Relaxed structures: P3221 SiO2(10-10) on Pnma NdGaO3(110)

2 cells of SiO2(10-10) on 1 of NdGaO3(110), with [0001] along [001]; the film is strained by +0.8% and −2.8% in the plane and +0.4% along its normal. The learned potential PET-MAD placed the film on the substrate, for up to three pairs of terminations. DFT then relaxed up to 6 Å on each side of the interface, with the rest of the substrate held and the rest of the film rigid, and the same atoms of each slab alone.

The interface (18 Ga, 18 Nd, 114 O and 30 Si atoms), relaxed in r2SCAN+rVV10:
180
Lattice="5.4229 0 0 0 9.4709 0 0 0 56" pbc="T T F"
O 2.626 8.826 7.056
Nd 2.816 1.594 7.42
O 5.228 1.538 7.625
O 3.669 3.821 7.784
Ga 5.256 3.187 8.618
Ga 2.734 7.979 8.59
O 1.597 2.389 9.322
O 3.055 0.134 9.646
Nd 0.059 0.197 9.591
O 0.366 4.743 9.629
O 3.882 6.921 9.55
O 1.235 7.53 9.61
Nd 2.768 4.691 9.727
O 4.287 2.499 10.116
Ga 0.015 6.382 10.599
Ga 2.708 1.701 10.854
O 1.177 0.795 11.589
Nd 2.7 8.044 11.751
O 2.367 3.314 11.883
O 4.204 5.38 11.852
O 1.494 5.946 11.908
O 5.102 7.997 11.861
Nd 5.407 3.243 12.059
O 3.865 0.953 12.253
Ga 0 0.12 13.036
Ga 2.712 4.855 13.036
O 1.566 8.648 13.788
Nd 0.056 6.565 13.957
O 0.434 1.743 14.078
O 3.857 3.662 14.139
O 1.146 4.45 14.171
O 3.145 6.369 14.232
Nd 2.768 1.547 14.354
O 4.277 8.935 14.523
Ga 0 3.257 15.275
Ga 2.712 7.992 15.275
O 1.146 7.05 16.027
Nd 2.655 4.967 16.196
O 2.278 0.145 16.318
O 4.277 2.064 16.378
O 1.566 2.851 16.411
O 4.989 4.77 16.471
Nd 5.367 9.419 16.593
O 3.857 7.336 16.762
Ga 2.712 1.658 17.514
Ga 0 6.394 17.514
O 1.566 5.451 18.267
Nd 0.056 3.369 18.435
O 3.857 0.465 18.618
O 1.146 1.253 18.65
O 0.434 8.017 18.557
O 3.145 3.172 18.711
Nd 2.768 7.821 18.832
O 4.277 5.738 19.001
Ga 0 0.06 19.753
Ga 2.712 4.795 19.753
O 1.146 3.853 20.506
Nd 2.655 1.77 20.675
O 2.278 6.419 20.796
O 4.277 8.338 20.857
O 1.566 9.125 20.889
O 4.989 1.573 20.95
Nd 5.367 6.222 21.072
O 3.857 4.139 21.24
Ga 5.411 3.191 21.999
Ga 2.718 7.945 21.983
O 1.532 2.206 22.735
Nd 0.065 0.15 22.916
O 0.375 4.808 23.061
O 3.875 6.789 23.066
O 1.167 7.515 23.115
O 3.151 0 23.225
Nd 2.728 4.688 23.253
O 4.264 2.543 23.492
Ga 2.712 1.639 24.221
Ga 5.403 6.345 24.317
O 1.277 0.604 25.053
Nd 2.654 7.958 25.099
O 2.201 3.252 25.159
O 4.128 5.24 25.247
O 1.622 5.9 25.243
O 4.96 7.959 25.276
Nd 5.315 3.24 25.519
O 4.021 1.075 25.841
Ga 0.052 9.396 26.273
Ga 2.616 4.686 26.384
O 3.798 3.602 27.343
O 1.696 8.446 27.351
O 1.069 4.734 27.588
O 0.977 2.161 27.738
Nd 3.222 1.563 27.938
O 4.847 9.203 28.113
Si 0.893 3.524 28.616
Si 0.779 8.512 28.678
O 0.397 7.22 29.621
O 1.61 0.054 29.696
O 5.093 3.24 29.681
O 2.14 3.633 29.732
O 3.704 5.732 30.329
O 3.639 1.309 30.504
Si 4.654 6.97 30.725
O 3.673 8.229 30.786
Si 2.724 0.011 30.858
Si 2.767 4.549 30.904
Si 4.601 2.523 31.019
O 3.725 3.604 31.817
O 1.619 5.067 31.906
O 0.266 1.916 32.002
O 5.274 6.865 32.229
O 2.046 0.068 32.304
Si 0.992 6.035 33.026
Si 1.174 1.17 33.081
O 2.16 2.275 33.679
O 2.129 6.999 33.663
O 0.332 0.455 34.245
O 0.332 5.191 34.245
O 3.324 4.325 34.82
O 3.324 9.061 34.82
Si 2.74 2.843 35.044
Si 2.74 7.579 35.044
Si 4.57 0.475 35.344
Si 4.57 5.21 35.344
O 3.984 1.956 35.57
O 3.984 6.692 35.57
O 1.557 2.824 36.145
O 1.557 7.56 36.145
O 5.172 4.672 36.738
O 5.172 9.408 36.738
Si 0.944 3.748 37.313
Si 0.944 8.484 37.313
O 2.139 4.672 37.889
O 2.139 9.408 37.889
O 0.332 2.823 38.482
O 0.332 7.558 38.482
O 3.324 1.957 39.057
O 3.324 6.693 39.057
Si 2.74 0.475 39.282
Si 2.74 5.211 39.282
Si 4.57 2.843 39.581
Si 4.57 7.578 39.581
O 3.984 4.324 39.807
O 3.984 9.059 39.807
O 1.557 0.457 40.382
O 1.557 5.192 40.382
O 5.172 2.305 40.975
O 5.172 7.04 40.975
Si 0.944 1.381 41.55
Si 0.944 6.116 41.55
O 2.139 2.304 42.126
O 2.139 7.04 42.126
O 0.332 0.455 42.72
O 0.332 5.191 42.72
O 3.324 4.325 43.294
O 3.324 9.061 43.294
Si 2.74 2.843 43.519
Si 2.74 7.579 43.519
Si 4.577 0.479 43.819
Si 4.577 5.215 43.819
O 3.98 1.958 44.062
O 3.98 6.694 44.062
O 1.524 2.788 44.595
O 1.524 7.523 44.595
O 5.24 4.713 45.197
O 5.24 9.449 45.197
Si 0.943 3.72 45.782
Si 0.943 8.455 45.782
O 2.222 4.374 46.482
O 2.222 9.11 46.482
O 0.161 2.828 46.902
O 0.161 7.564 46.902
O 3.86 1.061 47.732
O 3.86 5.796 47.732
Si 4.394 2.505 47.862
Si 4.394 7.24 47.862
Si 2.544 0.094 48.054
Si 2.544 4.829 48.054
O 3.486 3.528 48.625
O 3.486 8.263 48.625
O 1.345 0.631 48.843
O 1.345 5.367 48.843

The strained slab of P3221 SiO2(10-10) alone (60 O and 30 Si atoms), relaxed in r2SCAN+rVV10:
90
Lattice="5.4229 0 0 0 9.4709 0 0 0 34.56" pbc="T T F"
O 5.331 9.162 6.888
O 4.989 4.938 7.445
Si 0.741 8.704 8.057
Si 0.594 4.178 8.248
O 2.095 4.627 8.588
O 2.12 9.351 8.575
O 0.267 2.865 9.144
O 0.318 7.603 9.169
O 3.258 1.941 9.764
O 3.287 6.689 9.763
Si 2.709 0.444 9.965
Si 2.728 5.198 9.96
Si 4.509 2.818 10.266
Si 4.542 7.568 10.257
O 3.96 4.313 10.515
O 3.978 9.062 10.484
O 1.524 0.413 11.07
O 1.523 5.172 11.055
O 5.142 2.272 11.641
O 5.143 7.022 11.648
Si 0.911 1.354 12.229
Si 0.909 6.096 12.229
O 2.098 2.287 12.808
O 2.101 7.022 12.809
O 0.285 0.446 13.403
O 0.285 5.182 13.403
O 3.276 4.316 13.978
O 3.276 9.052 13.978
Si 2.693 2.834 14.202
Si 2.693 7.569 14.202
Si 4.522 0.466 14.502
Si 4.522 5.201 14.502
O 3.937 1.947 14.728
O 3.937 6.683 14.728
O 1.51 2.815 15.303
O 1.51 7.551 15.303
O 5.125 4.663 15.896
O 5.125 9.399 15.896
Si 0.896 3.739 16.471
Si 0.896 8.475 16.471
O 2.091 4.663 17.047
O 2.091 9.399 17.047
O 0.285 2.814 17.64
O 0.285 7.549 17.64
O 3.276 1.948 18.215
O 3.276 6.684 18.215
Si 2.693 0.466 18.439
Si 2.693 5.202 18.439
Si 4.522 2.834 18.739
Si 4.522 7.569 18.739
O 3.937 4.315 18.965
O 3.937 9.05 18.965
O 1.51 0.448 19.54
O 1.51 5.183 19.54
O 5.125 2.296 20.133
O 5.125 7.031 20.133
Si 0.896 1.372 20.708
Si 0.896 6.107 20.708
O 2.091 2.295 21.284
O 2.091 7.031 21.284
O 0.285 0.446 21.878
O 0.285 5.182 21.878
O 3.276 4.316 22.452
O 3.276 9.052 22.452
Si 2.693 2.834 22.677
Si 2.693 7.569 22.677
Si 4.529 0.47 22.977
Si 4.529 5.206 22.977
O 3.933 1.949 23.219
O 3.933 6.684 23.219
O 1.477 2.779 23.753
O 1.477 7.514 23.753
O 5.193 4.704 24.355
O 5.193 9.44 24.355
Si 0.895 3.711 24.94
Si 0.895 8.446 24.94
O 2.174 4.365 25.64
O 2.174 9.101 25.64
O 0.113 2.819 26.06
O 0.113 7.555 26.06
O 3.813 1.052 26.89
O 3.813 5.787 26.89
Si 4.346 2.496 27.02
Si 4.346 7.231 27.02
Si 2.497 0.085 27.211
Si 2.497 4.82 27.211
O 3.439 3.519 27.783
O 3.439 8.254 27.783
O 1.297 0.622 28.001
O 1.297 5.358 28.001

The interface (18 Ga, 18 Nd, 114 O and 30 Si atoms), relaxed in r2SCAN+rVV10:
180
Lattice="5.4229 0 0 0 9.4709 0 0 0 56" pbc="T T F"
O 2.312 6.584 7.302
Nd 0.042 6.434 7.397
O 4.404 4.269 7.451
O 4.538 8.523 7.503
Ga 2.928 7.954 8.378
Ga 0.01 3.343 8.578
O 1.423 2.281 8.975
Nd 5.418 0.203 9.373
O 2.991 0.046 9.544
Nd 2.863 4.743 9.495
O 0.522 4.912 9.528
O 1.18 7.604 9.509
O 3.942 6.831 9.568
O 4.207 2.586 9.8
Ga 2.656 1.703 10.559
Ga 0.067 6.441 10.658
O 1.176 0.825 11.444
O 2.341 3.347 11.616
Nd 2.677 8.127 11.58
O 4.272 5.311 11.765
O 1.561 6.011 11.822
O 5.083 8.018 11.789
Nd 5.378 3.17 11.929
O 3.895 1.03 12.053
Ga 0 0.12 12.897
Ga 2.712 4.855 12.897
O 1.566 8.648 13.649
Nd 0.056 6.565 13.818
O 0.434 1.743 13.939
O 3.857 3.662 14
O 1.146 4.45 14.032
O 3.145 6.369 14.093
Nd 2.768 1.547 14.215
O 4.277 8.935 14.384
Ga 0 3.257 15.136
Ga 2.712 7.992 15.136
O 1.146 7.05 15.888
Nd 2.655 4.967 16.057
O 2.278 0.145 16.179
O 4.277 2.064 16.239
O 1.566 2.851 16.272
O 4.989 4.77 16.332
Nd 5.367 9.419 16.454
O 3.857 7.336 16.623
Ga 2.712 1.658 17.375
Ga 0 6.394 17.375
O 1.566 5.451 18.128
Nd 0.056 3.369 18.296
O 0.434 8.017 18.418
O 3.857 0.465 18.479
O 1.146 1.253 18.511
O 3.145 3.172 18.572
Nd 2.768 7.821 18.693
O 4.277 5.738 18.862
Ga 0 0.06 19.614
Ga 2.712 4.795 19.614
O 1.146 3.853 20.367
Nd 2.655 1.77 20.536
O 2.278 6.419 20.657
O 4.277 8.338 20.718
O 4.989 1.573 20.811
O 1.566 9.125 20.75
Nd 5.367 6.222 20.933
O 3.857 4.139 21.101
Ga 0.002 3.199 21.869
Ga 2.719 7.958 21.85
O 1.557 2.244 22.602
Nd 0.069 0.206 22.819
O 0.433 4.86 22.864
O 3.867 6.759 22.953
O 1.177 7.56 22.966
O 3.136 0.036 23.069
Nd 2.757 4.659 23.112
O 4.285 2.631 23.384
Ga 0.033 6.348 24.039
Ga 2.713 1.683 24.163
O 1.173 0.735 24.96
O 2.183 3.346 25.032
Nd 2.695 8.145 25.018
O 5.05 7.86 25.143
O 1.572 6.021 25.215
O 4.325 5.156 25.253
O 4.018 1.024 25.537
Nd 5.29 2.997 25.547
Ga 2.679 4.846 26.218
Ga 5.345 9.361 26.26
O 1.528 8.568 27.081
Nd 5.404 6.434 27.213
O 3.609 3.525 27.42
O 1.202 4.306 27.468
O 3.06 6.431 27.483
O 4.145 8.549 27.475
Si 2.669 7.96 28.177
Si 2.319 3.541 28.415
O 1.557 2.189 28.921
O 1.268 7.182 29.043
O 3.033 8.673 29.642
O 2.782 4.318 29.769
O 5.368 0.491 30.016
O 5.209 5.422 29.983
Si 0.693 1.885 30.275
Si 0.688 6.713 30.459
O 4.932 2.945 30.569
Si 4.163 4.349 30.62
Si 4.23 9.002 30.659
O 5.021 7.68 31.134
O 1.7 1.91 31.54
O 1.879 6.489 31.502
O 3.611 0.164 32.002
O 3.736 4.736 32.132
Si 2.4 0.986 32.666
Si 2.494 5.621 32.702
O 1.263 0.006 33.261
O 1.293 4.703 33.261
O 3.064 1.855 33.853
O 3.064 6.59 33.853
O 0.072 2.72 34.428
O 0.072 7.456 34.428
Si 0.656 4.202 34.652
Si 0.656 8.938 34.652
Si 4.249 1.835 34.952
Si 4.249 6.571 34.952
O 4.835 0.354 35.178
O 4.835 5.09 35.178
O 1.839 4.221 35.753
O 1.839 8.957 35.753
O 3.647 2.373 36.346
O 3.647 7.109 36.346
Si 2.452 3.297 36.921
Si 2.452 8.033 36.921
O 1.258 2.373 37.497
O 1.258 7.109 37.497
O 3.064 4.223 38.09
O 3.064 8.958 38.09
O 0.072 0.353 38.665
O 0.072 5.088 38.665
Si 0.656 1.835 38.89
Si 0.656 6.57 38.89
Si 4.249 4.203 39.189
Si 4.249 8.938 39.189
O 4.835 2.722 39.415
O 4.835 7.457 39.415
O 1.839 1.853 39.99
O 1.839 6.589 39.99
O 3.647 0.005 40.583
O 3.647 4.741 40.583
Si 2.452 0.929 41.158
Si 2.452 5.665 41.158
O 1.258 0.006 41.734
O 1.258 4.741 41.734
O 3.064 1.855 42.328
O 3.064 6.59 42.328
O 0.072 2.72 42.902
O 0.072 7.456 42.902
Si 0.656 4.202 43.127
Si 0.656 8.938 43.127
Si 4.242 1.831 43.427
Si 4.242 6.566 43.427
O 4.839 0.352 43.669
O 4.839 5.088 43.669
O 1.872 4.258 44.203
O 1.872 8.993 44.203
O 3.579 2.332 44.805
O 3.579 7.068 44.805
Si 2.453 3.326 45.39
Si 2.453 8.061 45.39
O 1.175 2.671 46.09
O 1.175 7.407 46.09
O 3.235 4.217 46.51
O 3.235 8.953 46.51
O 4.959 1.249 47.34
O 4.959 5.984 47.34
Si 4.426 4.541 47.47
Si 4.426 9.276 47.47
Si 0.852 2.216 47.661
Si 0.852 6.952 47.661
O 5.333 3.518 48.233
O 5.333 8.253 48.233
O 2.051 1.679 48.451
O 2.051 6.414 48.451

The interface (18 Ga, 18 Nd, 114 O and 30 Si atoms), relaxed in r2SCAN+rVV10:
180
Lattice="5.4229 0 0 0 9.4709 0 0 0 56" pbc="T T F"
O 2.312 6.584 7.005
Nd 0.042 6.434 7.1
O 4.404 4.269 7.154
O 4.538 8.523 7.207
Ga 2.928 7.954 8.081
Ga 0.01 3.343 8.281
O 1.423 2.281 8.678
Nd 5.418 0.203 9.076
O 2.991 0.046 9.248
Nd 2.863 4.743 9.199
O 0.522 4.912 9.231
O 1.18 7.604 9.212
O 3.942 6.831 9.271
O 4.207 2.586 9.503
Ga 2.656 1.703 10.262
Ga 0.067 6.441 10.361
O 1.176 0.825 11.148
O 2.341 3.347 11.319
Nd 2.677 8.127 11.284
O 4.272 5.311 11.468
O 1.561 6.011 11.525
O 5.083 8.018 11.492
Nd 5.378 3.17 11.633
O 3.895 1.03 11.757
Ga 0 0.12 12.6
Ga 2.712 4.855 12.6
O 1.566 8.648 13.352
Nd 0.056 6.565 13.521
O 0.434 1.743 13.643
O 3.857 3.662 13.703
O 1.146 4.45 13.736
O 3.145 6.369 13.796
Nd 2.768 1.547 13.918
O 4.277 8.935 14.087
Ga 0 3.257 14.839
Ga 2.712 7.992 14.839
O 1.146 7.05 15.591
Nd 2.655 4.967 15.76
O 2.278 0.145 15.882
O 4.277 2.064 15.943
O 1.566 2.851 15.975
O 4.989 4.77 16.036
Nd 5.367 9.419 16.157
O 3.857 7.336 16.326
Ga 2.712 1.658 17.078
Ga 0 6.394 17.078
O 1.566 5.451 17.831
Nd 0.056 3.369 18
O 0.434 8.017 18.121
O 3.857 0.465 18.182
O 1.146 1.253 18.214
O 3.145 3.172 18.275
Nd 2.768 7.821 18.396
O 4.277 5.738 18.565
Ga 0 0.06 19.318
Ga 2.712 4.795 19.318
O 1.146 3.853 20.07
Nd 2.655 1.77 20.239
O 2.278 6.419 20.36
O 4.277 8.338 20.421
O 4.989 1.573 20.514
O 1.566 9.125 20.453
Nd 5.367 6.222 20.636
O 3.857 4.139 20.805
Ga 2.698 7.954 21.544
Ga 0.007 3.201 21.567
O 1.582 2.275 22.355
Nd 0.031 0.2 22.523
O 0.451 4.855 22.516
O 3.102 0.029 22.689
O 3.818 6.76 22.727
O 1.131 7.549 22.659
Nd 2.772 4.591 22.867
O 4.342 2.567 23.108
Ga 0.018 6.322 23.707
Ga 2.737 1.637 23.849
O 1.159 0.743 24.717
Nd 2.657 8.076 24.707
O 1.547 5.874 24.829
O 2.327 3.277 24.89
O 4.415 4.999 24.857
O 5.134 7.885 24.918
O 3.903 0.809 25.115
Nd 5.389 2.884 25.29
Ga 2.791 4.936 25.953
Ga 5.347 9.467 25.981
O 3.261 6.806 26.5
Nd 0.045 6.281 26.739
O 1.05 8.422 27.123
O 1.271 4.183 27.194
O 4.913 1.238 27.426
O 3.918 4.653 27.547
O 2.398 1.988 28.142
Si 3.702 1.068 28.489
Si 1.822 8.153 28.524
Si 1.663 3.369 28.567
O 3.185 8.987 28.565
O 2.048 6.533 28.681
Si 3.3 5.465 28.832
O 0.316 3.201 29.432
O 4.515 6.314 29.513
O 2.616 4.225 29.606
O 0.748 8.368 29.742
O 4.095 1.347 30.042
Si 5.397 7.208 30.581
Si 5.224 2.308 30.66
O 1.024 1.437 31.252
O 1.002 6.177 31.269
O 4.507 7.922 31.722
O 4.598 3.236 31.824
O 2.159 4.09 32.441
O 2.159 8.826 32.432
Si 1.595 0.849 32.63
Si 1.591 5.578 32.637
Si 3.422 3.207 32.928
Si 3.422 7.942 32.928
O 2.836 1.726 33.153
O 2.836 6.461 33.153
O 0.409 0.858 33.728
O 0.409 5.593 33.728
O 4.024 3.745 34.321
O 4.024 8.48 34.321
Si 5.219 4.669 34.897
Si 5.219 9.404 34.897
O 0.99 3.745 35.472
O 0.99 8.481 35.472
O 4.607 0.859 36.066
O 4.607 5.594 36.066
O 2.175 1.724 36.64
O 2.175 6.46 36.64
Si 1.592 3.206 36.865
Si 1.592 7.942 36.865
Si 3.422 0.839 37.165
Si 3.422 5.575 37.165
O 2.836 4.093 37.39
O 2.836 8.829 37.39
O 0.409 3.225 37.965
O 0.409 7.961 37.965
O 4.024 1.377 38.558
O 4.024 6.113 38.558
Si 5.219 2.301 39.134
Si 5.219 7.037 39.134
O 0.99 1.377 39.709
O 0.99 6.113 39.709
O 4.607 3.227 40.303
O 4.607 7.962 40.303
O 2.175 4.092 40.877
O 2.175 8.828 40.877
Si 1.592 0.839 41.102
Si 1.592 5.574 41.102
Si 3.422 3.207 41.402
Si 3.422 7.942 41.402
O 2.836 1.726 41.628
O 2.836 6.461 41.628
O 0.409 0.858 42.203
O 0.409 5.593 42.203
O 4.015 3.752 42.797
O 4.015 8.487 42.797
Si 5.199 4.686 43.371
Si 5.199 9.421 43.371
O 0.951 3.767 43.992
O 0.951 8.502 43.992
O 4.575 0.894 44.522
O 4.575 5.629 44.522
O 2.129 1.722 45.124
O 2.129 6.457 45.124
Si 1.578 3.217 45.365
Si 1.578 7.953 45.365
Si 3.397 0.856 45.624
Si 3.397 5.592 45.624
O 2.837 4.1 45.86
O 2.837 8.836 45.86
O 0.42 3.187 46.506
O 0.42 7.922 46.506
O 3.994 1.425 47.012
O 3.994 6.161 47.012
Si 5.326 2.108 47.596
Si 5.326 6.843 47.596
O 0.584 1.73 48.884
O 0.584 6.465 48.884

The strained slab of P3221 SiO2(10-10) alone (60 O and 30 Si atoms), relaxed in r2SCAN+rVV10:
90
Lattice="5.4229 0 0 0 9.4709 0 0 0 34.56" pbc="T T F"
O 2.487 4.896 6.652
O 5.33 0.204 7.023
O 3.345 2.519 7.246
O 1.804 7.248 7.292
O 2.623 0.136 7.496
Si 1.239 8.793 7.644
Si 3.966 1.019 7.655
Si 2.343 3.698 7.813
Si 2.857 6.074 7.793
O 4.262 6.798 8.335
O 0.873 3.163 8.407
O 2.813 4.838 8.937
O 0.745 8.485 9.131
O 4.386 1.351 9.168
Si 5.26 7.235 9.59
Si 0.058 2.441 9.681
O 1.208 1.525 10.309
O 0.819 6.113 10.253
O 4.64 3.276 10.816
O 4.454 7.944 10.769
O 2.154 4.11 11.472
O 2.135 8.822 11.512
Si 1.565 5.607 11.631
Si 1.614 0.849 11.694
Si 3.422 3.223 11.959
Si 3.422 7.958 11.959
O 2.836 1.742 12.184
O 2.836 6.477 12.184
O 0.409 0.874 12.759
O 0.409 5.609 12.759
O 4.024 3.761 13.352
O 4.024 8.497 13.352
Si 5.219 4.685 13.928
Si 5.219 9.421 13.928
O 0.991 3.761 14.503
O 0.991 8.497 14.503
O 4.607 0.875 15.097
O 4.607 5.611 15.097
O 2.176 1.74 15.671
O 2.176 6.476 15.671
Si 1.592 3.223 15.896
Si 1.592 7.958 15.896
Si 3.422 0.855 16.196
Si 3.422 5.591 16.196
O 2.836 4.11 16.422
O 2.836 8.845 16.422
O 0.409 3.241 16.997
O 0.409 7.977 16.997
O 4.024 1.393 17.589
O 4.024 6.129 17.589
Si 5.219 2.317 18.165
Si 5.219 7.053 18.165
O 0.991 1.394 18.74
O 0.991 6.129 18.74
O 4.607 3.243 19.334
O 4.607 7.978 19.334
O 2.176 4.108 19.908
O 2.176 8.844 19.908
Si 1.592 0.855 20.133
Si 1.592 5.59 20.133
Si 3.422 3.223 20.433
Si 3.422 7.958 20.433
O 2.836 1.742 20.659
O 2.836 6.477 20.659
O 0.409 0.874 21.234
O 0.409 5.609 21.234
O 4.015 3.768 21.828
O 4.015 8.504 21.828
Si 5.199 4.702 22.402
Si 5.199 9.437 22.402
O 0.951 3.783 23.023
O 0.951 8.518 23.023
O 4.575 0.91 23.553
O 4.575 5.645 23.553
O 2.129 1.738 24.156
O 2.129 6.473 24.156
Si 1.578 3.233 24.396
Si 1.578 7.969 24.396
Si 3.397 0.873 24.655
Si 3.397 5.608 24.655
O 2.837 4.117 24.891
O 2.837 8.852 24.891
O 0.42 3.203 25.537
O 0.42 7.938 25.537
O 3.994 1.442 26.043
O 3.994 6.177 26.043
Si 5.326 2.124 26.627
Si 5.326 6.86 26.627
O 0.584 1.746 27.915
O 0.584 6.481 27.915
